Relaxed structures: P63/mcm Ta5N6(10-12) on P-31m CaSb2O6(10-11)

1 cell of Ta5N6(10-12) on 2 of CaSb2O6(10-11), with [1-210] along [1-210]; the film is strained by +1.5% and −1.7% in the plane and +0.2% along its normal. The learned potential PET-MAD placed the film on the substrate, for up to three pairs of terminations. DFT then relaxed up to 6 Å on each side of the interface, with the rest of the substrate held and the rest of the film rigid, and the same atoms of each slab alone.

The interface (12 Ca, 48 N, 72 O, 24 Sb and 40 Ta atoms), relaxed in r2SCAN+rVV10:
196
Lattice="5.2529 0 0 0 13.5038 0 0 0 48" pbc="T T F"
O 3.698 1.977 7.344
O 1.072 8.729 7.344
O 1.981 5.963 7.484
O 4.607 12.715 7.484
Sb 5.184 0.883 8.071
O 0.947 2.647 8.1
Sb 2.557 7.635 8.071
O 3.573 9.399 8.1
Ca 0.154 4.924 8.475
Ca 2.78 11.676 8.475
O 1.723 0.292 8.71
O 4.349 7.044 8.71
Sb 2.632 2.077 8.986
Sb 0.006 8.829 8.986
O 3.327 3.91 9.411
O 0.701 10.662 9.411
O 4.249 1.152 9.775
O 1.623 7.904 9.775
O 0.967 5.018 10.658
O 3.593 11.77 10.658
O 1.895 2.295 10.841
O 4.522 9.047 10.841
Sb 2.631 4.1 11.269
Sb 0.005 10.852 11.269
O 3.588 5.831 11.556
O 0.962 12.583 11.556
Ca 0.007 1.252 11.875
Ca 2.633 8.004 11.875
O 4.285 3.405 12.136
O 1.659 10.157 12.136
Sb 0 5.131 12.402
Sb 2.626 11.883 12.402
O 3.32 0.207 12.787
O 0.694 6.959 12.787
O 1.66 4.218 13.021
O 4.287 10.97 13.021
O 0.966 1.334 14.024
O 3.593 8.086 14.024
O 4.559 5.346 14.258
O 1.933 12.098 14.258
Sb 2.626 0.422 14.643
Sb 0 7.174 14.643
O 3.593 2.144 14.912
O 0.966 8.896 14.912
Ca 2.626 4.309 15.203
Ca 0 11.061 15.203
O 1.66 6.474 15.495
O 4.287 13.225 15.495
Sb 0 1.444 15.764
Sb 2.626 8.196 15.764
O 0.694 3.272 16.149
O 3.32 10.024 16.149
O 1.66 0.531 16.383
O 4.287 7.283 16.383
O 3.593 4.399 17.386
O 0.966 11.151 17.386
O 4.559 1.659 17.62
O 1.933 8.411 17.62
Sb 0 3.487 18.005
Sb 2.626 10.239 18.005
O 0.966 5.209 18.274
O 3.593 11.961 18.274
Ca 2.626 0.622 18.565
Ca 0 7.374 18.565
O 1.66 2.787 18.856
O 4.287 9.539 18.856
Sb 2.626 4.509 19.125
Sb 0 11.261 19.125
O 3.32 6.337 19.511
O 0.694 13.089 19.511
O 4.287 3.596 19.744
O 1.66 10.348 19.744
O 3.593 0.712 20.747
O 0.966 7.464 20.747
O 1.933 4.724 20.981
O 4.559 11.476 20.981
Sb 2.626 6.543 21.362
Sb 5.251 13.301 21.365
O 0.941 1.524 21.629
O 3.586 8.268 21.659
Ca 2.655 10.45 21.925
Ca 5.212 3.67 21.97
O 4.278 5.855 22.243
O 1.668 12.615 22.196
Sb 2.615 0.853 22.474
Sb 0.003 7.575 22.481
O 0.731 9.393 22.827
O 3.182 2.706 22.905
O 1.656 6.648 23.097
O 4.269 13.436 23.095
O 3.702 10.504 24.097
O 0.72 3.647 24.174
O 1.934 0.959 24.336
O 4.689 7.774 24.384
Sb 0.112 9.653 24.698
Sb 2.389 2.866 24.769
O 0.906 11.449 24.977
Ca 5.231 0.216 25.212
Ca 2.523 6.96 25.216
O 3.092 4.659 25.287
O 4.08 2.248 25.54
O 1.871 9.121 25.453
Sb 2.663 10.935 25.805
Sb 4.943 3.995 26.061
O 1.388 2.528 26.549
O 4.677 9.525 26.521
O 1.315 6.444 27.248
O 5.233 13.166 27.355
N 3.608 3.548 27.941
N 2.741 10.296 27.95
Ta 2.711 5.5 28.195
Ta 3.699 12.27 28.217
N 3.746 7.33 28.304
N 2.688 0.591 28.353
Ta 4.434 9.246 28.448
Ta 1.982 2.467 28.468
N 1.071 4.4 28.903
N 0.04 11.168 28.977
Ta 0.259 6.415 29.145
Ta 0.908 13.162 29.196
N 0.949 8.412 29.438
N 0.2 1.654 29.467
Ta 4.666 3.57 29.62
Ta 1.712 10.344 29.61
N 3.718 5.415 30.077
N 2.699 12.166 30.098
Ta 3.658 0.604 30.318
Ta 2.748 7.351 30.294
N 2.823 2.55 30.491
N 3.581 9.288 30.463
N 1.011 6.414 31.196
N 0.15 13.167 31.227
Ta 1.055 1.651 31.479
Ta 0.101 8.4 31.459
N 0.097 3.577 31.701
N 1.058 10.321 31.708
Ta 4.541 5.494 31.957
Ta 1.873 12.231 31.969
N 2.794 0.598 32.32
N 3.612 7.351 32.298
Ta 2.811 9.333 32.549
Ta 3.597 2.586 32.558
N 2.801 4.57 32.851
N 3.61 11.318 32.852
Ta 1.871 6.422 33.121
Ta 4.534 13.179 33.131
N 0.103 1.586 33.445
N 1.052 8.339 33.445
Ta 1.046 3.516 33.673
Ta 0.108 10.267 33.671
N 0.16 5.491 33.936
N 0.992 12.242 33.937
N 2.787 2.555 34.599
N 3.619 9.309 34.601
Ta 3.675 4.529 34.867
Ta 2.732 11.28 34.864
N 2.735 6.459 35.091
N 3.676 13.207 35.093
Ta 4.502 1.609 35.403
Ta 1.902 8.355 35.404
N 0.171 3.479 35.682
N 0.985 10.228 35.679
Ta 0.974 5.45 35.972
Ta 0.182 12.2 35.972
N 0.997 0.676 36.24
N 0.155 7.427 36.241
Ta 1.893 2.57 36.561
Ta 4.511 9.324 36.561
N 2.718 4.459 36.86
N 3.692 11.212 36.858
Ta 3.658 6.365 37.059
Ta 2.748 13.117 37.058
N 3.631 1.591 37.309
N 2.776 8.345 37.311
N 0.179 5.43 38.032
N 0.976 12.181 38.032
Ta 0.12 0.645 38.23
Ta 1.032 7.401 38.232
N 1.016 2.626 38.454
N 0.144 9.376 38.455
Ta 2.092 4.447 38.992
Ta 4.324 11.193 38.995
N 2.781 6.392 39.17
N 3.633 13.141 39.169
Ta 2.833 1.576 39.259
Ta 3.578 8.329 39.258
N 3.7 3.499 39.796
Ta 4.667 5.506 39.819
N 2.712 10.254 39.798
Ta 1.75 12.26 39.818
N 1.154 0.696 40.286
Ta 0.19 2.555 40.26
N 0.005 7.449 40.289
Ta 0.969 9.31 40.263
N 0.884 4.442 40.641
N 0.278 11.2 40.642

The strained slab of P63/mcm Ta5N6(10-12) alone (48 N and 40 Ta atoms), relaxed in r2SCAN+rVV10:
88
Lattice="5.2529 0 0 0 13.5038 0 0 0 25.92" pbc="T T F"
N 3.461 3.457 6.551
N 2.888 10.209 6.551
N 2.594 0.541 6.978
Ta 2.757 5.389 6.962
N 3.754 7.293 6.978
Ta 3.59 12.142 6.962
Ta 1.999 2.447 7.371
N 1.018 4.43 7.443
Ta 4.348 9.199 7.37
N 0.077 11.183 7.444
Ta 0.172 6.361 7.988
Ta 0.923 13.113 7.989
N 0.112 1.631 8.14
N 0.983 8.383 8.14
Ta 4.618 3.597 8.223
Ta 1.73 10.349 8.223
N 3.585 5.364 8.792
N 2.762 12.117 8.792
Ta 3.635 0.575 9
Ta 2.713 7.327 8.999
N 2.78 2.54 9.179
N 3.568 9.292 9.179
N 0.984 6.398 9.919
N 0.111 13.151 9.92
Ta 0.992 1.626 10.178
Ta 0.102 8.377 10.177
N 0.056 3.536 10.361
N 1.039 10.287 10.36
Ta 4.508 5.418 10.623
Ta 1.84 12.169 10.624
N 2.758 0.572 10.993
N 3.59 7.324 10.992
Ta 3.565 2.558 11.257
Ta 2.783 9.31 11.257
N 2.773 4.532 11.547
N 3.575 11.284 11.545
Ta 1.851 6.39 11.818
Ta 4.496 13.142 11.82
N 0.073 1.554 12.136
N 1.023 8.308 12.136
Ta 1.017 3.485 12.364
Ta 0.078 10.236 12.362
N 0.131 5.459 12.627
N 0.962 12.21 12.628
N 2.757 2.524 13.29
N 3.589 9.277 13.292
Ta 3.645 4.498 13.558
Ta 2.702 11.248 13.554
N 2.706 6.427 13.782
N 3.646 13.176 13.784
Ta 4.472 1.577 14.094
Ta 1.872 8.323 14.095
N 0.142 3.447 14.373
N 0.955 10.196 14.37
Ta 0.945 5.419 14.663
Ta 0.152 12.169 14.662
N 0.967 0.644 14.931
N 0.125 7.395 14.931
Ta 1.864 2.538 15.252
Ta 4.482 9.292 15.252
N 3.662 11.18 15.549
N 2.689 4.428 15.551
Ta 3.628 6.334 15.75
Ta 2.719 13.085 15.749
N 3.601 1.559 16
N 2.746 8.313 16.002
N 0.15 5.398 16.723
N 0.947 12.149 16.723
Ta 0.091 0.613 16.921
Ta 1.002 7.37 16.923
N 0.986 2.594 17.145
N 0.114 9.344 17.146
Ta 2.063 4.415 17.683
Ta 4.294 11.161 17.686
N 2.751 6.361 17.861
Ta 3.549 8.297 17.949
N 3.603 13.109 17.86
Ta 2.803 1.545 17.95
N 3.671 3.468 18.486
Ta 4.638 5.475 18.51
N 2.683 10.222 18.489
Ta 1.72 12.228 18.509
N 1.124 0.664 18.977
Ta 0.16 2.523 18.951
N 5.228 7.418 18.98
Ta 0.939 9.278 18.954
N 0.855 4.41 19.332
N 0.248 11.168 19.333
